Relaxed point defects in GaLiMg14S16 (I4/mmm)

Each is one defect in a periodic cell, named by the atoms that it adds and removes. Nearby atoms may have rearranged, and its site needn't be the most stable one. Unless it was free, the lattice is the bulk crystal's, which may come from another functional.

Ga in place of one S atom (Ga3Li2Mg28S31, charge -3), relaxed in r2SCAN:
64
Lattice="0 0 10.3765 10.3903 0 0 0 10.3903 0" pbc="T T T"
Li 5.22 5.19 0.008
Mg 7.794 2.614 0.057
Mg 7.79 7.755 0.058
S 8.074 5.182 0.166
Mg 2.654 5.189 2.379
S 2.641 2.536 2.546
S 5.194 5.187 2.458
Ga 10.332 5.176 2.525
S 2.629 7.83 2.543
S -0.001 10.374 2.476
S 7.727 2.53 2.623
Mg 5.184 2.595 2.584
Mg 10.367 2.565 2.621
Mg 5.179 7.781 2.587
S 7.719 7.846 2.623
Mg 10.366 7.793 2.618
Mg 2.602 10.38 2.589
S 5.183 10.384 2.559
Mg 7.773 10.382 2.641
Mg 7.691 5.184 2.779
S 2.271 5.194 4.968
Mg 2.54 2.59 5.123
Mg 2.534 7.794 5.125
S 5.172 2.479 5.2
Mg 7.774 2.562 5.212
S 10.341 2.555 5.223
Ga 5.092 5.19 5.201
Mg 10.181 5.183 5.218
Mg 7.772 7.812 5.21
S 10.337 7.816 5.232
S 5.161 7.897 5.206
S 2.588 10.386 5.166
Mg 5.172 10.384 5.179
S 7.753 10.382 5.218
Li 10.355 10.387 5.194
S 7.719 5.189 5.333
Mg 2.605 0.002 7.705
S 2.596 2.609 7.734
Mg 10.385 2.57 7.737
Mg 2.661 5.191 7.683
S 2.587 7.778 7.738
Mg 10.38 7.82 7.739
S 0.009 0.019 7.812
Mg 7.794 0.002 7.767
Mg 5.199 2.631 7.79
S 7.794 2.599 7.833
S 0.01 5.184 7.807
Mg 5.198 7.758 7.793
S 7.795 7.795 7.838
S 5.197 10.386 7.802
Mg 7.768 5.196 7.887
S 5.236 5.199 7.951
S 2.676 5.186 10.218
Mg 0.222 5.217 10.311
Mg 2.659 7.775 10.346
Ga 0.011 10.385 10.31
S 2.575 10.376 10.318
S 0.034 2.428 10.359
S 5.222 2.516 10.36
Mg 2.658 2.602 10.351
S 0.03 7.937 10.353
S 5.221 7.857 10.364
Mg 5.212 10.382 10.37
S 7.835 10.379 10.369

Ga in place of one S atom (Ga3Li2Mg28S31, charge +2, atomic moments summing to 0.6 μB), relaxed in r2SCAN:
64
Lattice="0 0 10.3765 10.3903 0 0 0 10.3903 0" pbc="T T T"
S 2.667 0.026 0.015
Mg 5.27 0.002 0.021
S 5.225 2.568 0.038
Mg 7.758 2.622 0.027
S 0.026 2.667 0.015
Mg 2.732 2.732 0.021
S 2.567 5.224 0.038
Li 5.209 5.209 0.017
S 7.83 5.171 0.046
Mg 0.002 5.271 0.021
Mg 7.703 7.703 0.011
Mg 2.622 7.758 0.027
S 5.171 7.83 0.047
S 10.367 7.815 0.102
S 7.814 10.367 0.102
Ga 9.807 9.807 1.402
S 2.519 2.519 2.593
S 7.838 2.531 2.623
Mg 5.18 2.6 2.6
S 10.38 5.141 2.633
Mg 2.6 5.18 2.6
Mg 7.761 5.166 2.605
S 2.531 7.838 2.623
Mg 5.166 7.76 2.605
S 7.805 7.806 2.635
S 5.141 10.38 2.633
Mg 10.373 2.706 2.658
Mg 2.706 10.373 2.658
Mg 7.533 0.01 2.797
S 5.178 5.178 2.807
Mg 0.01 7.532 2.797
Mg 2.578 2.578 5.214
Mg 7.803 2.575 5.234
S 10.387 2.607 5.171
S 5.186 2.653 5.201
S 2.652 5.186 5.2
Ga 5.191 5.191 5.226
S 7.723 5.187 5.206
Mg 10.382 5.187 5.245
S 5.187 7.723 5.206
Mg 2.575 7.804 5.234
Mg 7.799 7.8 5.243
S 10.381 7.77 5.24
S 2.607 10.387 5.171
Mg 5.187 10.382 5.245
S 7.769 10.381 5.24
Li 10.386 10.387 5.279
S 5.194 5.194 7.634
Mg 10.382 2.696 7.683
Mg 2.696 10.382 7.683
S 0.033 0.032 7.812
S 5.224 0.005 7.812
S 2.587 2.587 7.819
Mg 5.202 2.608 7.826
S 7.812 2.584 7.824
S 0.006 5.224 7.813
Mg 2.608 5.202 7.826
Mg 7.787 5.192 7.84
S 2.584 7.812 7.824
Mg 5.192 7.787 7.84
S 7.801 7.801 7.829
Mg 10.385 7.79 7.799
Mg 7.79 10.385 7.799
Ga 0.499 0.499 9.935

Ga in place of one S atom (Ga3Li2Mg28S31, charge +4, atomic moments summing to 0.5 μB), relaxed in r2SCAN:
64
Lattice="0 0 10.3765 10.3903 0 0 0 10.3903 0" pbc="T T T"
S 2.498 0.029 0.022
S 7.919 0.013 0.03
Mg 2.672 2.637 0.004
S 5.194 2.582 0.035
S 2.589 5.22 0.049
S 5.23 7.82 0.021
Mg 7.761 7.857 0.004
S 0.022 2.664 0.058
S 7.932 5.194 0.136
S 10.383 7.826 0.053
Ga 9.346 4.04 1.485
S 10.386 10.325 2.375
S 5.228 0.039 2.6
Mg 5.119 2.6 2.587
S 2.582 2.652 2.604
S 7.912 2.676 2.604
Mg 2.721 5.211 2.57
S 2.544 7.739 2.589
Mg 5.159 7.842 2.576
S 7.844 7.8 2.592
Mg 0.015 7.931 2.648
Mg 2.659 10.348 2.624
Mg 7.787 10.324 2.635
S 5.12 5.192 2.774
Mg 7.439 5.437 2.789
Mg 0.247 2.185 2.939
S 0.002 7.71 5.122
S 2.629 0.02 5.173
Mg 5.198 0.011 5.21
S 7.778 0.038 5.176
S 0.008 2.696 5.233
S 5.227 2.725 5.171
S 2.606 5.198 5.151
Ga 5.095 5.215 5.231
S 7.817 5.21 5.168
S 5.202 7.689 5.171
Mg 2.586 7.844 5.203
Mg 7.81 7.853 5.226
Mg 2.624 2.579 5.251
Mg 7.819 2.599 5.264
Mg 10.388 5.215 5.31
Li 0.01 10.316 5.296
S 5.216 5.21 7.629
Mg 7.785 -0.001 7.748
Mg 0.017 2.62 7.744
Mg 7.788 5.217 7.702
S 10.383 5.213 7.712
Mg 0.013 7.846 7.698
Mg 2.627 0.011 7.754
S 5.21 0.022 7.795
S 2.59 2.628 7.819
Mg 5.184 2.608 7.803
S 7.815 2.641 7.79
Mg 2.649 5.211 7.769
S 2.584 7.794 7.793
Mg 5.197 7.819 7.81
S 7.825 7.777 7.815
S 0.006 0.054 7.997
Mg 0.248 5.455 10.005
Mg 7.622 2.461 10.222
Li 5.101 5.216 10.375
Mg 2.687 7.808 10.37
Ga 0.04 10.229 10.352
Mg 5.194 10.381 10.373

Ga in place of one Li atom (Ga3LiMg28S32, charge +1, atomic moments summing to 0.6 μB), relaxed in r2SCAN:
64
Lattice="0 0 10.3765 10.3903 0 0 0 10.3903 0" pbc="T T T"
Mg 5.2 0.001 0.001
Mg 2.629 2.636 0.003
Mg 7.763 2.633 0.001
Mg 0.004 5.193 -0.001
Li 5.198 5.196 -0.001
Mg 2.627 7.769 -0.001
Ga 0.005 10.389 0.012
S 5.192 0.008 2.617
S 10.387 0.006 2.582
Mg 0.004 2.616 2.585
S 2.6 2.591 2.605
Mg 5.2 2.606 2.564
S 7.801 2.591 2.6
S -0.001 5.202 2.616
Mg 2.599 5.193 2.565
Mg 7.791 5.192 2.561
Mg 0.004 7.785 2.588
S 2.599 7.792 2.599
Mg 5.199 7.798 2.56
S 7.8 7.792 2.597
Mg 2.609 10.388 2.585
Mg 7.777 10.388 2.587
S 5.196 5.204 2.783
Ga 0.005 0 5.201
S 2.575 0.004 5.187
S 7.827 0.01 5.183
Mg 2.6 2.609 5.192
S 5.192 2.636 5.187
Mg 7.783 2.61 5.189
S 10.383 2.567 5.186
Mg 0.006 5.195 5.187
S 2.644 5.202 5.189
Ga 5.201 5.193 5.187
S 7.759 5.202 5.18
S 5.192 7.749 5.18
S 0 7.82 5.184
Mg 2.602 7.792 5.187
Mg 7.786 7.793 5.184
Mg 5.2 10.388 5.188
S 5.189 5.2 7.591
S 5.192 0.007 7.76
S 10.388 0.009 7.785
Mg 0.006 2.617 7.785
S 2.602 2.59 7.78
Mg 5.202 2.605 7.807
S 7.804 2.591 7.779
Mg 2.595 5.193 7.809
Mg 7.786 5.192 7.804
S 10.384 5.204 7.759
Mg 0.006 7.787 7.787
S 2.602 7.792 7.776
Mg 5.201 7.795 7.804
S 7.802 7.791 7.772
Mg 2.608 10.387 7.785
Mg 7.778 10.388 7.787
S 2.531 0.008 10.374
S 7.871 0.004 10.373
S 0.001 2.523 10.373
S 5.195 2.559 10.373
S 2.561 5.203 10.375
S 7.837 5.201 10.371
S 5.193 7.832 10.371
Mg 7.759 7.766 10.373
S 10.387 7.862 10.373

Mg in place of one Li atom (Ga4Li3Mg57S64, charge +1), relaxed in r2SCAN:
128
Lattice="0 10.3903 -10.3765 10.3903 0 -10.3765 -10.3903 0 -10.3765" pbc="T T T"
S 0 7.798 -25.942
S 0 5.191 -23.351
Mg -2.597 5.192 -23.325
Mg 2.597 5.193 -23.324
Mg -5.197 7.793 -23.325
S -2.597 7.793 -23.347
Mg 0.001 7.777 -23.347
S 2.599 7.792 -23.347
Mg 5.198 7.793 -23.324
S -0.001 2.507 -20.755
S -2.554 5.196 -20.754
Mg 0 5.194 -20.753
S 2.555 5.195 -20.753
S -5.195 7.835 -20.754
Mg -2.625 7.765 -20.751
Mg 2.626 7.765 -20.751
S 5.196 7.835 -20.753
S 0.001 7.883 -20.752
S -7.884 10.389 -20.755
S 2.507 10.389 -20.752
S 0 0 -18.262
S -2.599 2.598 -18.158
Mg -0.001 2.614 -18.161
S 2.598 2.597 -18.158
Mg -2.597 5.197 -18.183
S 0 5.2 -18.154
Mg 2.597 5.197 -18.182
S -7.792 7.791 -18.158
Mg -5.193 7.794 -18.183
S -2.597 7.792 -18.158
S 2.597 7.793 -18.159
Mg 5.193 7.794 -18.182
S 7.793 7.792 -18.158
Mg -7.777 10.389 -18.16
Mg 0 7.802 -18.127
S -5.195 5.196 -17.974
S 5.195 5.196 -17.973
S -2.591 0 -15.566
Mg 0 -0.001 -15.564
S 2.592 0.001 -15.565
Mg -2.601 2.601 -15.564
S 0 2.591 -15.565
Mg 2.602 2.602 -15.564
S -5.2 2.658 -15.565
S 5.202 2.657 -15.565
S -7.731 5.191 -15.565
Ga -5.195 5.194 -15.565
S -2.659 5.2 -15.565
Mg 0 5.219 -15.564
S 2.659 5.202 -15.565
Ga 5.195 5.195 -15.565
S 7.732 5.189 -15.565
S -5.19 7.731 -15.565
S 5.189 7.732 -15.565
Mg -7.789 7.79 -15.564
Mg -2.566 7.825 -15.564
S 0 7.759 -15.565
Mg 2.566 7.825 -15.564
Mg 7.789 7.789 -15.564
S -5.195 5.195 -13.156
S 5.195 5.195 -13.156
S -5.2 0 -12.974
Mg -2.613 0 -12.97
Mg 2.613 -0.001 -12.97
S 5.2 0 -12.974
S -7.793 2.597 -12.97
S -2.598 2.598 -12.971
Mg -0.001 2.614 -12.97
S 2.597 2.597 -12.971
S 7.794 2.596 -12.97
S 0 5.2 -12.975
S -2.597 7.793 -12.97
Mg 0 7.801 -13.003
S 2.597 7.793 -12.97
S 0 0 -12.866
Mg -5.197 2.597 -12.947
Mg 5.198 2.597 -12.948
Mg -2.597 5.197 -12.948
Mg 2.597 5.197 -12.948
Mg -5.195 0 -10.376
S -2.506 0.002 -10.376
Mg 5.196 0 -10.376
S 7.884 0.002 -10.378
S -0.001 2.507 -10.375
Mg -7.765 2.625 -10.379
S -5.195 2.554 -10.376
Mg -2.626 2.626 -10.374
Mg 2.625 2.625 -10.374
S 5.195 2.554 -10.377
Mg 7.765 2.626 -10.378
Li -5.195 5.195 -10.376
S -2.554 5.196 -10.377
Mg 0 5.195 -10.376
S 2.555 5.195 -10.377
Li 5.195 5.195 -10.377
Mg -2.625 7.766 -10.378
Mg 2.626 7.765 -10.378
S 0.001 7.883 -10.378
Ga 0 0 -10.34
S 0 0 -7.934
S -5.19 0.001 -7.778
Mg -2.589 -0.001 -7.75
Mg 2.589 0 -7.751
S 5.191 0 -7.778
Mg 7.777 0 -7.784
Mg -5.192 2.597 -7.805
S -2.597 2.596 -7.782
Mg 0.001 2.589 -7.75
S 2.598 2.597 -7.782
Mg 5.193 2.597 -7.806
Mg -2.597 5.192 -7.806
S 0 5.191 -7.778
Mg 2.597 5.192 -7.806
Mg 0.001 7.777 -7.784
Mg -5.171 -0.001 -5.188
S -2.631 0 -5.189
Li 0 0 -5.188
S 2.631 0 -5.189
Mg 5.171 0 -5.188
Mg -2.565 2.566 -5.188
S 0 2.63 -5.189
Mg 2.566 2.566 -5.188
Mg 0.001 5.17 -5.188
Mg -2.589 -0.001 -2.627
Mg 2.589 0 -2.627
Mg 0.001 2.589 -2.627
S 0 0 -2.441
Ga 0 -0.001 -0.035

Mg in place of one Ga atom (Ga3Li4Mg57S64, charge -1), relaxed in r2SCAN:
128
Lattice="0 10.3903 -10.3765 10.3903 0 -10.3765 -10.3903 0 -10.3765" pbc="T T T"
Mg 0.001 7.823 -28.522
S 0 7.742 -25.936
Mg -2.569 7.821 -25.944
Mg 2.569 7.821 -25.944
S 0.001 5.194 -23.353
Mg 0.001 7.788 -23.371
S 2.6 7.791 -23.351
S 5.197 10.389 -23.353
Mg -2.593 5.192 -23.32
Mg 2.594 5.193 -23.321
Mg -5.197 7.797 -23.32
S -2.599 7.791 -23.349
Mg 5.198 7.796 -23.321
S 0.001 2.593 -20.753
S -2.57 5.198 -20.753
Mg 0 5.153 -20.754
S 2.571 5.198 -20.753
S -5.192 7.82 -20.752
Mg -2.626 7.765 -20.753
Mg 2.625 7.765 -20.754
S 5.192 7.819 -20.753
S 0.001 7.86 -20.753
S 2.53 10.389 -20.753
S 0 0 -18.203
S -2.601 2.601 -18.157
S 2.6 2.601 -18.158
Mg -2.594 5.193 -18.185
S -0.001 5.193 -18.154
Mg 2.593 5.193 -18.185
S -7.789 7.79 -18.157
Mg -5.198 7.796 -18.185
S -2.6 7.791 -18.157
S 2.599 7.792 -18.158
Mg 5.197 7.797 -18.185
S 7.79 7.79 -18.158
Mg -2.567 0 -18.146
Mg 2.567 0 -18.146
Mg 0 2.567 -18.146
Mg 0 7.788 -18.135
S -5.195 5.195 -17.983
S 5.195 5.195 -17.983
Li 0 0 -15.656
S -2.648 0 -15.559
S 2.648 -0.001 -15.559
Mg -2.569 2.569 -15.567
S 0 2.648 -15.559
Mg 2.57 2.569 -15.567
S -5.194 2.672 -15.565
S 5.197 2.671 -15.564
S -7.718 5.196 -15.565
Ga -5.195 5.195 -15.566
S -2.673 5.194 -15.565
Mg 0 5.195 -15.565
S 2.672 5.196 -15.564
Ga 5.195 5.195 -15.565
S 7.718 5.194 -15.564
S -5.196 7.718 -15.565
S -0.001 7.742 -15.57
S 5.194 7.719 -15.564
Mg -2.57 7.821 -15.563
Mg 2.569 7.821 -15.563
S -5.195 5.195 -13.148
S 5.195 5.195 -13.147
S -5.197 0.001 -12.976
Mg -2.603 0 -12.994
Mg 2.603 0 -12.994
S -7.79 2.601 -12.974
S -2.6 2.599 -12.974
Mg -0.001 2.602 -12.994
S 2.599 2.599 -12.972
S 7.79 2.6 -12.972
S -0.001 5.196 -12.976
S -2.601 7.789 -12.974
Mg 0 7.823 -12.984
S 2.6 7.79 -12.972
Mg -5.197 2.594 -12.945
Mg 5.197 2.593 -12.943
Mg -2.594 5.197 -12.945
Mg 2.593 5.198 -12.943
S 0 0 -12.798
S -7.797 0 -10.377
Mg -5.237 0 -10.377
S -2.529 0.001 -10.377
Ga 0 0 -10.377
Mg 5.238 0 -10.377
S 7.798 -0.001 -10.376
S -0.001 2.53 -10.377
Mg -7.78 2.61 -10.377
S -5.192 2.571 -10.377
Mg -2.625 2.625 -10.378
Mg 2.625 2.625 -10.376
S 5.192 2.571 -10.376
Mg 7.78 2.61 -10.376
Li -5.195 5.195 -10.379
S -2.571 5.192 -10.377
Mg 0 5.238 -10.377
S 2.57 5.192 -10.376
Li 5.195 5.195 -10.375
Mg -2.61 7.78 -10.378
S -0.001 7.798 -10.376
Mg 2.61 7.78 -10.376
S 0 0 -7.956
S -5.197 -0.001 -7.778
Mg -2.603 0 -7.759
Mg 2.603 0.001 -7.759
S 5.197 0.001 -7.778
Mg -5.197 2.593 -7.809
S -2.599 2.599 -7.781
Mg 0 2.602 -7.759
S 2.599 2.6 -7.78
Mg 5.198 2.594 -7.808
Mg -2.593 5.197 -7.809
S 0.001 5.196 -7.778
Mg 2.594 5.198 -7.808
Mg -5.195 0 -5.189
S -2.648 -0.001 -5.193
S 2.648 0 -5.194
Mg 5.195 0 -5.189
Mg -2.568 2.569 -5.186
S 0.001 2.648 -5.194
Mg 2.57 2.57 -5.187
Mg 0 5.195 -5.189
Li 0 0 -5.098
Mg -2.567 -0.001 -2.607
S 0 0 -2.551
Mg 2.567 0.001 -2.608
Mg 0 2.567 -2.608
Mg 0.001 0 -0.001
